Relaxed structures from a DFT study of Pd on Ir's site at the intrinsic stacking fault on (111) in Ir (Fm-3m)

They can include metastable forms and reference structures, such as a clean host or a free molecule. Learned potentials proposed many of the starting structures, and made any amorphous part.

A guest at one site (Ir131Pd), relaxed in r2SCAN:
132
Lattice="8.1569 -4.7094 0 0 9.4187 0 0 0 24.4309" pbc="T T T"
Ir 5.437 -3.139 2.215
Ir 1.359 -0.785 2.214
Ir 4.078 -0.785 2.213
Ir 6.797 -0.785 2.215
Ir 0 1.57 2.214
Ir 2.719 1.57 2.214
Ir 5.438 1.57 2.215
Ir 1.359 3.924 2.213
Ir 4.079 3.925 2.215
Ir 6.798 3.925 2.213
Ir 0 6.278 2.215
Ir 2.719 6.278 2.215
Ir 2.72 -1.57 4.432
Ir 5.44 -1.571 4.439
Ir 1.359 0.785 4.435
Ir 4.079 0.784 4.432
Ir 6.797 0.785 4.433
Ir 0.001 3.14 4.432
Ir 2.718 3.14 4.432
Ir 5.435 3.138 4.439
Ir 8.156 3.14 4.432
Ir 1.359 5.497 4.439
Ir 4.078 5.494 4.433
Ir 6.797 5.493 4.432
Ir 4.077 -2.355 6.657
Ir 6.796 -2.354 6.659
Ir 0 0 6.657
Ir 2.719 0 6.657
Ir 5.437 0.001 6.657
Ir 1.359 2.355 6.657
Ir 4.08 2.355 6.659
Ir 6.799 2.355 6.657
Ir -0.001 4.708 6.657
Ir 2.72 4.708 6.657
Ir 5.439 4.71 6.657
Ir 1.359 7.062 6.659
Ir 5.438 -3.138 8.873
Ir 8.145 -3.132 8.853
Ir 4.068 -0.779 8.88
Ir 6.796 -0.786 8.873
Ir 2.731 1.577 8.853
Ir 5.438 1.571 8.873
Ir 1.359 3.912 8.88
Ir 4.079 3.924 8.873
Ir 6.808 3.931 8.88
Ir 0.001 6.279 8.873
Ir 2.718 6.279 8.873
Ir 1.359 8.62 8.853
Ir 5.437 -1.569 11.089
Ir 8.15 -1.553 11.088
Pd 1.359 0.785 11.084
Ir 4.097 0.783 11.088
Ir 6.797 0.785 11.086
Ir 5.439 3.14 11.089
Ir 8.146 3.125 11.088
Ir 2.726 3.157 11.088
Ir 1.359 5.493 11.089
Ir 4.078 5.494 11.086
Ir 6.779 5.492 11.088
Ir 2.73 7.834 11.088
Ir 5.438 -3.139 13.336
Ir 4.069 -0.78 13.326
Ir 6.797 -0.785 13.336
Ir 5.437 1.57 13.336
Ir 1.359 3.914 13.326
Ir 4.078 3.924 13.336
Ir 6.807 3.93 13.326
Ir 0 6.28 13.336
Ir 2.719 6.28 13.336
Ir 8.149 -3.135 13.353
Ir 2.726 1.574 13.353
Ir 1.359 8.625 13.353
Ir 5.436 -1.569 15.547
Ir 1.359 0.785 15.537
Ir 6.797 0.785 15.549
Ir 5.44 3.141 15.547
Ir 1.359 5.492 15.547
Ir 4.078 5.494 15.549
Ir 6.796 -3.924 15.55
Ir 8.156 -1.569 15.55
Ir 4.08 0.785 15.55
Ir 2.72 3.141 15.55
Ir -0.001 7.848 15.55
Ir 2.72 7.848 15.55
Ir 4.078 -2.354 17.762
Ir 6.796 -2.354 17.765
Ir 0.001 0.001 17.764
Ir 2.718 0.001 17.764
Ir 5.437 0 17.762
Ir 1.359 2.353 17.764
Ir 4.079 2.355 17.765
Ir 6.798 2.355 17.762
Ir 0 4.709 17.762
Ir 2.719 4.709 17.762
Ir 5.439 4.709 17.762
Ir 1.359 7.063 17.765
Ir 5.438 -3.14 19.987
Ir 1.359 -0.785 19.988
Ir 4.079 -0.785 19.986
Ir 6.798 -0.785 19.987
Ir 0 1.57 19.988
Ir 2.719 1.57 19.988
Ir 5.437 1.569 19.987
Ir 1.359 3.925 19.986
Ir 4.078 3.924 19.987
Ir 6.797 3.924 19.986
Ir 0 6.28 19.987
Ir 2.719 6.28 19.987
Ir 6.797 -3.925 22.206
Ir 2.72 -1.57 22.206
Ir 5.437 -1.569 22.207
Ir 1.359 0.785 22.208
Ir 4.079 0.784 22.206
Ir 6.797 0.785 22.206
Ir 0 3.14 22.206
Ir 2.719 3.14 22.206
Ir 5.439 3.14 22.207
Ir 1.359 5.493 22.207
Ir 4.078 5.494 22.206
Ir -0.001 7.849 22.206
Ir 4.078 -2.355 24.426
Ir 6.797 -2.355 24.427
Ir 0 0 24.424
Ir 2.719 0 24.424
Ir 5.438 0 24.426
Ir 1.359 2.354 24.424
Ir 4.078 2.355 24.427
Ir 6.797 2.354 24.426
Ir 0 4.709 24.426
Ir 2.719 4.709 24.426
Ir 5.438 4.709 24.426
Ir 1.359 7.064 24.427

A guest at one site (Ir131Pd), relaxed in r2SCAN:
132
Lattice="8.1569 -4.7094 0 0 9.4187 0 0 0 24.4309" pbc="T T T"
Ir 5.438 -3.14 2.214
Ir 8.156 -3.14 2.212
Ir 4.08 -0.786 2.212
Ir 6.8 -0.786 2.219
Ir 2.719 1.57 2.214
Ir 5.439 1.569 2.212
Ir 1.36 3.926 2.212
Ir 4.078 3.926 2.212
Ir 6.795 3.923 2.219
Ir 0 6.279 2.214
Ir 2.719 6.282 2.219
Ir 1.358 8.633 2.212
Ir 6.798 -3.924 4.434
Ir 2.719 -1.568 4.438
Ir 5.437 -1.57 4.434
Ir 1.359 0.785 4.431
Ir 4.079 0.785 4.431
Ir 6.797 0.786 4.434
Ir 0.001 3.139 4.438
Ir 2.719 3.14 4.431
Ir 5.437 3.139 4.438
Ir 1.359 5.493 4.434
Ir 4.079 5.493 4.434
Ir 0.001 7.849 4.434
Ir 2.719 -0.015 6.637
Ir 1.346 2.362 6.637
Ir 4.092 2.362 6.637
Ir 6.797 -2.353 6.658
Ir 0.008 0.005 6.665
Ir 5.43 0.005 6.665
Ir 8.155 -0.001 6.658
Ir 6.798 2.357 6.658
Ir 2.719 4.7 6.665
Ir 5.44 4.709 6.658
Ir 1.361 7.063 6.658
Ir 4.077 7.063 6.658
Ir 5.438 -3.14 8.872
Ir 8.14 -3.139 8.875
Ir 4.087 -0.8 8.875
Ir 6.797 -0.784 8.877
Pd 2.719 1.57 8.859
Ir 5.455 1.57 8.875
Ir 1.351 3.939 8.875
Ir 4.087 3.939 8.875
Ir 6.798 3.925 8.877
Ir 0 6.279 8.872
Ir 2.719 6.278 8.877
Ir 1.351 8.619 8.875
Ir 2.719 -1.563 11.079
Ir 5.439 -1.569 11.09
Ir 1.358 0.784 11.109
Ir 4.08 0.784 11.109
Ir 6.797 0.783 11.09
Ir 0.006 3.136 11.079
Ir 2.719 3.141 11.109
Ir 5.432 3.136 11.079
Ir 8.156 3.141 11.09
Ir 1.361 5.495 11.09
Ir 4.077 5.495 11.09
Ir 6.798 5.493 11.09
Ir 5.438 -3.14 13.335
Ir 8.156 -3.14 13.334
Ir 4.079 -0.786 13.334
Ir 6.797 -0.785 13.335
Ir 2.719 1.57 13.33
Ir 5.439 1.57 13.334
Ir 1.359 3.925 13.334
Ir 4.079 3.925 13.334
Ir 6.797 3.924 13.335
Ir 0 6.279 13.335
Ir 2.719 6.279 13.335
Ir 1.359 8.633 13.334
Ir 6.797 -3.924 15.548
Ir 2.719 -1.57 15.547
Ir 5.438 -1.57 15.548
Ir 1.36 0.785 15.55
Ir 4.078 0.785 15.55
Ir 6.798 0.785 15.548
Ir 0 3.14 15.547
Ir 2.719 3.139 15.55
Ir 5.438 3.14 15.547
Ir 1.359 5.494 15.548
Ir 4.079 5.494 15.548
Ir 0 7.848 15.548
Ir 4.078 -2.354 17.763
Ir 6.798 -2.355 17.763
Ir 0 0 17.762
Ir 2.719 0 17.763
Ir 5.438 0 17.762
Ir 1.36 2.355 17.763
Ir 4.078 2.355 17.763
Ir 6.796 2.355 17.763
Ir 0.001 4.709 17.763
Ir 2.719 4.71 17.762
Ir 5.437 4.709 17.763
Ir 1.36 7.065 17.763
Ir 5.438 -3.14 19.986
Ir 1.359 -0.785 19.986
Ir 4.078 -0.785 19.986
Ir 6.797 -0.785 19.987
Ir -0.001 1.57 19.986
Ir 2.719 1.57 19.989
Ir 5.438 1.57 19.986
Ir 1.359 3.925 19.986
Ir 4.079 3.925 19.986
Ir 6.798 3.925 19.987
Ir 0 6.279 19.986
Ir 2.719 6.279 19.987
Ir 6.797 -3.924 22.206
Ir 2.719 -1.57 22.207
Ir 5.438 -1.57 22.206
Ir 1.36 0.785 22.204
Ir 4.078 0.785 22.204
Ir 6.797 0.785 22.206
Ir 0 3.14 22.207
Ir 2.719 3.139 22.204
Ir 5.438 3.14 22.207
Ir 1.359 5.494 22.206
Ir 4.079 5.494 22.206
Ir 0 7.849 22.206
Ir 4.078 -2.355 24.427
Ir 6.797 -2.354 24.427
Ir 0.001 0.001 24.423
Ir 2.719 0 24.426
Ir 5.437 0.001 24.423
Ir 1.359 2.355 24.426
Ir 4.078 2.355 24.426
Ir 6.797 2.355 24.427
Ir 0 4.709 24.427
Ir 2.719 4.708 24.423
Ir 5.438 4.709 24.427
Ir 1.36 7.064 24.427

A guest at one site (Ir131Pd), relaxed in r2SCAN:
132
Lattice="8.1569 -4.7094 0 0 9.4187 0 0 0 24.4309" pbc="T T T"
Ir 4.081 -2.356 -0.001
Ir 4.076 2.353 -0.001
Ir 0 4.712 -0.001
Ir 5.439 -3.14 2.217
Ir 1.36 -0.785 2.212
Ir 4.078 -0.783 2.214
Ir 6.796 -0.786 2.214
Ir 0 1.57 2.212
Ir 2.718 1.569 2.217
Ir 5.44 1.57 2.214
Ir 1.36 3.923 2.214
Ir 4.079 3.926 2.214
Ir 6.797 3.924 2.212
Ir 0 6.281 2.217
Ir 2.717 6.279 2.214
Ir 6.787 -3.918 4.416
Ir 2.712 -1.566 4.441
Ir 5.436 -1.571 4.434
Ir 1.37 0.791 4.416
Ir 4.079 0.787 4.434
Ir 6.799 0.784 4.434
Ir 0 3.131 4.441
Ir 2.721 3.139 4.434
Ir 5.445 3.144 4.441
Ir 1.358 5.493 4.434
Ir 4.078 5.496 4.434
Ir 0 7.837 4.416
Ir 4.078 -2.355 6.659
Ir 6.788 -2.339 6.659
Pd 0 0 6.658
Ir 2.737 0 6.659
Ir 5.438 0 6.659
Ir 6.788 2.339 6.659
Ir 1.369 2.371 6.659
Ir 4.079 2.355 6.659
Ir 0 4.709 6.659
Ir 2.719 4.709 6.659
Ir 5.419 4.71 6.659
Ir 1.368 7.048 6.659
Ir 5.445 -3.144 8.868
Ir 1.37 -0.791 8.894
Ir 4.079 -0.787 8.875
Ir 6.799 -0.783 8.875
Ir 0 1.582 8.894
Ir 2.712 1.566 8.868
Ir 5.436 1.571 8.875
Ir 1.357 3.926 8.875
Ir 4.078 3.922 8.875
Ir 6.787 3.918 8.894
Ir 0 6.287 8.868
Ir 2.721 6.28 8.875
Ir 6.795 -3.923 11.094
Ir 2.716 -1.568 11.085
Ir 5.439 -1.57 11.088
Ir 1.362 0.786 11.094
Ir 4.078 0.784 11.088
Ir 6.797 0.786 11.088
Ir 0 3.136 11.085
Ir 2.718 3.14 11.088
Ir 5.441 3.141 11.085
Ir 1.36 5.495 11.088
Ir 4.079 5.493 11.088
Ir 0 7.846 11.094
Ir 5.437 -3.139 13.336
Ir 1.361 -0.786 13.337
Ir 4.078 -0.785 13.332
Ir 6.798 -0.785 13.332
Ir 0 1.571 13.337
Ir 2.72 1.57 13.336
Ir 5.438 1.571 13.332
Ir 1.359 3.924 13.332
Ir 4.079 3.924 13.332
Ir 6.796 3.924 13.337
Ir 0 6.278 13.336
Ir 2.719 6.28 13.332
Ir 6.797 -3.924 15.548
Ir 2.72 -1.57 15.548
Ir 5.439 -1.57 15.547
Ir 1.36 0.785 15.548
Ir 4.078 0.784 15.547
Ir 6.797 0.786 15.547
Ir 0 3.14 15.548
Ir 2.718 3.14 15.547
Ir 5.437 3.139 15.548
Ir 1.36 5.495 15.547
Ir 4.079 5.493 15.547
Ir 0 7.848 15.548
Ir 4.078 -2.354 17.763
Ir 6.797 -2.354 17.762
Ir 0 0 17.764
Ir 2.719 0 17.762
Ir 5.438 0 17.762
Ir 1.36 2.355 17.762
Ir 4.079 2.355 17.763
Ir 6.797 2.354 17.762
Ir 0 4.709 17.763
Ir 2.719 4.709 17.762
Ir 5.437 4.71 17.762
Ir 1.36 7.064 17.762
Ir 5.438 -3.14 19.987
Ir 1.359 -0.785 19.984
Ir 4.079 -0.785 19.986
Ir 6.797 -0.785 19.986
Ir 0 1.57 19.984
Ir 2.719 1.57 19.987
Ir 5.438 1.57 19.986
Ir 1.36 3.925 19.986
Ir 4.078 3.925 19.986
Ir 6.798 3.925 19.984
Ir 0 6.279 19.987
Ir 2.719 6.279 19.986
Ir 6.798 -3.925 22.206
Ir 2.718 -1.569 22.203
Ir 5.437 -1.57 22.206
Ir 1.359 0.785 22.206
Ir 4.079 0.785 22.206
Ir 6.797 0.784 22.206
Ir 0 3.138 22.203
Ir 2.719 3.14 22.206
Ir 5.439 3.14 22.203
Ir 1.359 5.494 22.206
Ir 4.078 5.495 22.206
Ir 0 7.849 22.206
Ir 6.798 -2.354 24.423
Ir 0 0 24.425
Ir 2.72 -0.001 24.423
Ir 5.438 0 24.425
Ir 1.359 2.355 24.423
Ir 6.797 2.354 24.423
Ir 2.719 4.709 24.425
Ir 5.437 4.709 24.423
Ir 1.36 7.064 24.423

A guest at one site (Ir131Pd), relaxed in r2SCAN:
132
Lattice="8.1569 -4.7094 0 0 9.4187 0 0 0 24.4309" pbc="T T T"
Ir 0.008 0.005 0.001
Ir 5.43 0.005 0.001
Ir 2.719 4.7 0.001
Ir 5.438 -3.14 2.215
Ir 8.138 -3.14 2.215
Ir 4.088 -0.801 2.215
Ir 6.797 -0.785 2.215
Pd 2.719 1.57 2.215
Ir 5.457 1.57 2.215
Ir 1.35 3.941 2.215
Ir 4.088 3.941 2.215
Ir 6.797 3.924 2.215
Ir 0 6.279 2.215
Ir 2.719 6.279 2.215
Ir 1.35 8.618 2.215
Ir 2.719 -1.561 4.429
Ir 5.44 -1.569 4.436
Ir 6.798 0.783 4.436
Ir 0.008 3.135 4.429
Ir 5.43 3.135 4.429
Ir 8.155 3.14 4.436
Ir 1.361 5.496 4.436
Ir 4.077 5.496 4.436
Ir 6.797 5.492 4.436
Ir 1.349 0.779 4.455
Ir 4.089 0.779 4.455
Ir 2.719 3.152 4.455
Ir 4.08 -2.353 6.66
Ir 6.798 -2.356 6.66
Ir 0.002 0.001 6.657
Ir 2.719 -0.001 6.662
Ir 5.436 0.001 6.657
Ir 1.359 2.355 6.662
Ir 4.079 2.355 6.662
Ir 6.797 2.353 6.66
Ir 0.002 4.71 6.66
Ir 2.719 4.707 6.657
Ir 5.436 4.71 6.66
Ir 1.358 7.066 6.66
Ir 5.438 -3.14 8.875
Ir 1.36 -0.786 8.877
Ir 4.078 -0.786 8.877
Ir 6.795 -0.783 8.869
Ir -0.001 1.57 8.877
Ir 2.719 1.57 8.875
Ir 5.439 1.57 8.877
Ir 1.359 3.925 8.877
Ir 4.079 3.925 8.877
Ir 6.8 3.926 8.869
Ir 0 6.279 8.875
Ir 2.719 6.276 8.869
Ir 6.797 -3.925 11.087
Ir 2.719 -1.568 11.09
Ir 5.438 -1.57 11.087
Ir 1.359 0.785 11.088
Ir 4.078 0.785 11.088
Ir 6.798 0.785 11.087
Ir 0.001 3.139 11.09
Ir 2.719 3.14 11.088
Ir 5.437 3.139 11.09
Ir 1.359 5.495 11.087
Ir 4.079 5.495 11.087
Ir 0 7.849 11.087
Ir 5.438 -3.14 13.332
Ir 1.359 -0.785 13.334
Ir 4.079 -0.785 13.334
Ir 6.797 -0.785 13.334
Ir 0 1.57 13.334
Ir 2.719 1.57 13.335
Ir 5.438 1.57 13.334
Ir 1.359 3.925 13.334
Ir 4.078 3.925 13.334
Ir 6.797 3.924 13.334
Ir 0 6.279 13.332
Ir 2.719 6.279 13.334
Ir 6.797 -3.925 15.548
Ir 2.719 -1.57 15.547
Ir 5.438 -1.57 15.548
Ir 1.36 0.785 15.545
Ir 4.078 0.785 15.545
Ir 6.798 0.784 15.548
Ir -0.001 3.14 15.547
Ir 2.719 3.139 15.545
Ir 5.438 3.14 15.547
Ir 1.36 5.495 15.548
Ir 4.078 5.495 15.548
Ir -0.001 7.849 15.548
Ir 4.078 -2.355 17.763
Ir 6.797 -2.355 17.763
Ir 0.002 0.001 17.76
Ir 2.719 0 17.762
Ir 5.436 0.001 17.76
Ir 1.359 2.355 17.762
Ir 4.079 2.355 17.762
Ir 6.797 2.355 17.763
Ir 0 4.709 17.763
Ir 2.719 4.708 17.76
Ir 5.438 4.709 17.763
Ir 1.36 7.064 17.763
Ir 5.438 -3.14 19.985
Ir 1.359 -0.785 19.983
Ir 4.079 -0.785 19.983
Ir 6.8 -0.786 19.991
Ir -0.001 1.569 19.983
Ir 2.719 1.57 19.986
Ir 5.439 1.569 19.983
Ir 1.36 3.925 19.983
Ir 4.078 3.925 19.983
Ir 6.795 3.923 19.991
Ir 0 6.279 19.985
Ir 2.719 6.282 19.991
Ir 6.798 -3.923 22.205
Ir 2.719 -1.568 22.208
Ir 5.436 -1.57 22.205
Ir 1.359 0.785 22.203
Ir 4.079 0.785 22.203
Ir 6.796 0.787 22.205
Ir 0.001 3.139 22.208
Ir 2.719 3.14 22.203
Ir 5.437 3.139 22.208
Ir 1.358 5.493 22.205
Ir 4.079 5.493 22.205
Ir 0.002 7.849 22.205
Ir 6.797 -2.353 24.424
Ir 2.719 -0.012 24.407
Ir 8.155 -0.001 24.424
Ir 1.349 2.361 24.407
Ir 4.089 2.361 24.407
Ir 6.798 2.357 24.424
Ir 5.44 4.709 24.424
Ir 1.361 7.063 24.424
Ir 4.077 7.063 24.424

A guest at one site (Ir131Pd), relaxed in r2SCAN:
132
Lattice="8.1569 -4.7094 0 0 9.4187 0 0 0 24.4309" pbc="T T T"
Ir 5.446 -3.144 2.209
Ir 1.369 -0.791 2.235
Ir 4.079 -0.787 2.216
Ir 6.799 -0.784 2.216
Ir 0 1.581 2.235
Ir 2.711 1.565 2.209
Ir 5.436 1.571 2.216
Ir 1.358 3.926 2.216
Ir 4.078 3.922 2.216
Ir 6.788 3.919 2.235
Ir 0 6.288 2.209
Ir 2.721 6.28 2.216
Ir 6.797 -3.924 4.438
Ir 2.718 -1.569 4.433
Ir 5.44 -1.57 4.436
Ir 1.36 0.785 4.438
Ir 4.078 0.783 4.436
Ir 6.796 0.786 4.436
Ir 0 3.138 4.433
Ir 2.717 3.14 4.436
Ir 5.439 3.14 4.433
Ir 1.36 5.496 4.436
Ir 4.079 5.493 4.436
Ir 0 7.848 4.438
Ir 4.076 -2.353 6.654
Ir 6.797 -2.354 6.662
Ir 0 0 6.66
Ir 2.72 0 6.662
Ir 5.438 0 6.66
Ir 1.36 2.355 6.662
Ir 4.081 2.356 6.654
Ir 6.797 2.354 6.662
Ir 0 4.706 6.654
Ir 2.719 4.709 6.66
Ir 5.437 4.71 6.662
Ir 1.36 7.063 6.662
Ir 5.439 -3.14 8.876
Ir 1.359 -0.785 8.874
Ir 4.079 -0.785 8.873
Ir 6.798 -0.784 8.873
Ir 0 1.57 8.874
Ir 2.718 1.569 8.876
Ir 5.437 1.57 8.873
Ir 1.359 3.925 8.873
Ir 4.078 3.924 8.873
Ir 6.797 3.925 8.874
Ir 0 6.28 8.876
Ir 2.72 6.279 8.873
Ir 6.797 -3.924 11.09
Ir 2.719 -1.57 11.086
Ir 5.438 -1.569 11.088
Ir 1.36 0.785 11.09
Ir 4.079 0.784 11.088
Ir 6.797 0.785 11.088
Ir 0 3.139 11.086
Ir 2.719 3.14 11.088
Ir 5.438 3.14 11.086
Ir 1.36 5.494 11.088
Ir 4.078 5.494 11.088
Ir 0 7.849 11.09
Ir 5.438 -3.14 13.335
Ir 1.36 -0.785 13.331
Ir 4.079 -0.784 13.334
Ir 6.797 -0.785 13.334
Ir 0 1.57 13.331
Ir 2.719 1.57 13.335
Ir 5.438 1.569 13.334
Ir 1.36 3.924 13.334
Ir 4.078 3.925 13.334
Ir 6.797 3.924 13.331
Ir 0 6.279 13.335
Ir 2.719 6.279 13.334
Ir 6.797 -3.925 15.547
Ir 2.718 -1.569 15.545
Ir 5.437 -1.57 15.548
Ir 1.359 0.785 15.547
Ir 4.079 0.785 15.548
Ir 6.798 0.784 15.548
Ir 0 3.139 15.545
Ir 2.72 3.14 15.548
Ir 5.439 3.14 15.545
Ir 1.359 5.494 15.548
Ir 4.078 5.495 15.548
Ir 0 7.849 15.547
Ir 4.081 -2.356 17.767
Ir 6.797 -2.354 17.759
Ir 0 0 17.762
Ir 2.72 0 17.759
Ir 5.438 0 17.761
Ir 1.36 2.355 17.759
Ir 4.076 2.353 17.767
Ir 6.797 2.354 17.759
Ir 0 4.712 17.767
Ir 2.719 4.709 17.761
Ir 5.437 4.709 17.759
Ir 1.36 7.064 17.759
Ir 5.439 -3.14 19.988
Ir 1.36 -0.785 19.983
Ir 4.078 -0.783 19.985
Ir 6.796 -0.786 19.985
Ir 0 1.571 19.983
Ir 2.718 1.569 19.988
Ir 5.44 1.57 19.985
Ir 1.36 3.923 19.985
Ir 4.079 3.926 19.985
Ir 6.797 3.924 19.983
Ir 0 6.28 19.988
Ir 2.717 6.279 19.985
Ir 6.788 -3.919 22.186
Ir 2.711 -1.565 22.212
Ir 5.436 -1.571 22.205
Ir 1.369 0.791 22.186
Ir 4.079 0.787 22.205
Ir 6.799 0.784 22.205
Ir 0 3.13 22.212
Ir 2.721 3.139 22.205
Ir 5.446 3.144 22.212
Ir 1.358 5.493 22.205
Ir 4.078 5.496 22.205
Ir 0 7.838 22.186
Ir 4.078 -2.355 24.426
Ir 6.788 -2.339 24.426
Pd 0 0 24.426
Ir 2.738 0 24.426
Ir 5.438 0 24.426
Ir 6.788 2.339 24.426
Ir 1.369 2.371 24.426
Ir 4.078 2.355 24.426
Ir 0 4.709 24.426
Ir 2.719 4.709 24.426
Ir 5.419 4.709 24.426
Ir 1.369 7.048 24.426
